Relaxed structures: P63/mmc PtSn(10-10) on Pm-3m ZrIr3(110)

1 cell of PtSn(10-10) on 1 of ZrIr3(110), with [1-210] along [001]; the film is strained by +2.0% and −4.5% in the plane and +2.2% along its normal. The learned potential PET-MAD placed the film on the substrate, for up to three pairs of terminations. DFT then relaxed up to 6 Å on each side of the interface, with the rest of the substrate held and the rest of the film rigid, and the same atoms of each slab alone.

The interface (15 Ir, 8 Pt, 8 Sn and 5 Zr atoms), relaxed in r2SCAN+rVV10:
36
Lattice="3.9427 0 0 0 5.5759 0 0 0 40.32" pbc="T T F"
Ir 1.972 1.425 6.617
Ir 1.975 4.158 6.616
Zr 0.002 0.005 7.838
Ir 0.004 2.791 7.833
Ir 1.972 1.381 9.261
Ir 1.971 4.195 9.261
Zr 3.942 2.791 10.645
Ir 0.002 0.001 10.654
Ir 1.971 1.394 12.038
Ir 1.971 4.182 12.038
Zr 0 0 13.432
Ir 0 2.788 13.432
Ir 1.971 1.396 14.83
Ir 1.972 4.18 14.83
Ir 0 0 16.238
Zr 0 2.788 16.192
Ir 1.971 1.382 17.619
Ir 1.971 4.193 17.618
Ir 0 2.788 18.919
Zr 0 5.573 18.988
Sn 1.971 2.768 20.534
Pt 0 1.35 21.691
Pt 0 4.195 21.689
Sn 1.971 5.56 22.946
Sn 0 2.775 24.041
Pt 1.971 1.377 25.321
Pt 1.971 4.171 25.323
Sn 0 5.562 26.596
Sn 1.971 2.774 27.687
Pt 3.94 1.38 28.953
Pt 3.941 4.169 28.956
Sn 1.971 5.565 30.232
Sn 0.001 2.776 31.305
Pt 1.971 1.409 32.541
Pt 1.97 4.15 32.537
Sn 0.002 5.568 33.725

The slab of Pm-3m ZrIr3(110) alone (15 Ir and 5 Zr atoms), relaxed in r2SCAN+rVV10:
20
Lattice="3.9427 0 0 0 5.5759 0 0 0 25.6" pbc="T T F"
Ir 1.972 1.425 6.645
Ir 1.975 4.158 6.644
Zr 0.002 0.005 7.866
Ir 0.004 2.791 7.861
Ir 1.972 1.381 9.288
Ir 1.971 4.195 9.289
Ir 0.002 0.001 10.682
Zr 3.942 2.791 10.673
Ir 1.971 1.394 12.066
Ir 1.971 4.182 12.066
Zr 0 0 13.46
Ir 0 2.788 13.46
Ir 1.971 1.389 14.852
Ir 1.971 4.187 14.853
Zr 0 2.788 16.203
Ir 0 0 16.296
Ir 1.971 1.408 17.695
Ir 1.972 4.168 17.695
Zr 0 0 18.946
Ir 0 2.788 18.876

The strained slab of P63/mmc PtSn(10-10) alone (8 Pt and 8 Sn atoms), relaxed in r2SCAN+rVV10:
16
Lattice="3.9427 0 0 0 5.5759 0 0 0 26.88" pbc="T T F"
Sn 1.972 2.771 6.816
Pt 0 1.362 8.039
Pt 0 4.18 8.038
Sn 1.971 5.558 9.244
Sn 3.942 2.77 10.325
Pt 1.971 1.378 11.609
Pt 1.971 4.161 11.61
Sn 0 5.557 12.892
Sn 1.971 2.769 13.983
Pt 3.94 1.374 15.249
Pt 3.941 4.164 15.252
Sn 1.971 5.56 16.528
Sn 0.001 2.771 17.601
Pt 1.971 1.403 18.837
Pt 1.97 4.145 18.833
Sn 0.002 5.562 20.022

The interface (15 Ir, 8 Pt, 8 Sn and 5 Zr atoms), relaxed in r2SCAN+rVV10:
36
Lattice="3.9427 0 0 0 5.5759 0 0 0 40.32" pbc="T T F"
Zr 0.002 2.788 6.574
Ir 0.001 5.571 6.654
Ir 1.971 1.395 7.84
Ir 1.972 4.174 7.837
Ir 0 2.786 9.249
Zr 0 0 9.316
Ir 1.972 1.402 10.679
Ir 1.972 4.171 10.681
Ir 0 0 12.074
Zr 0 2.788 12.074
Ir 1.971 1.394 13.468
Ir 1.971 4.182 13.468
Zr 0 0 14.848
Ir 0 2.788 14.853
Ir 1.972 1.382 16.251
Ir 1.971 4.195 16.251
Zr 0 2.788 17.625
Ir 0 0 17.661
Ir 1.971 1.423 19.007
Ir 1.971 4.152 19.005
Sn 0 5.572 20.409
Pt 1.972 1.41 21.736
Pt 1.972 4.154 21.735
Sn 0 2.782 22.974
Sn 1.972 5.569 24.041
Pt 0.001 1.384 25.349
Pt 0.001 4.176 25.349
Sn 1.972 2.78 26.625
Sn 0.001 5.568 27.716
Pt 1.971 1.387 28.984
Pt 1.97 4.174 28.982
Sn 0 2.783 30.261
Sn 1.974 5.57 31.334
Pt 0 1.368 32.566
Pt 0.001 4.203 32.57
Sn 1.974 2.786 33.754
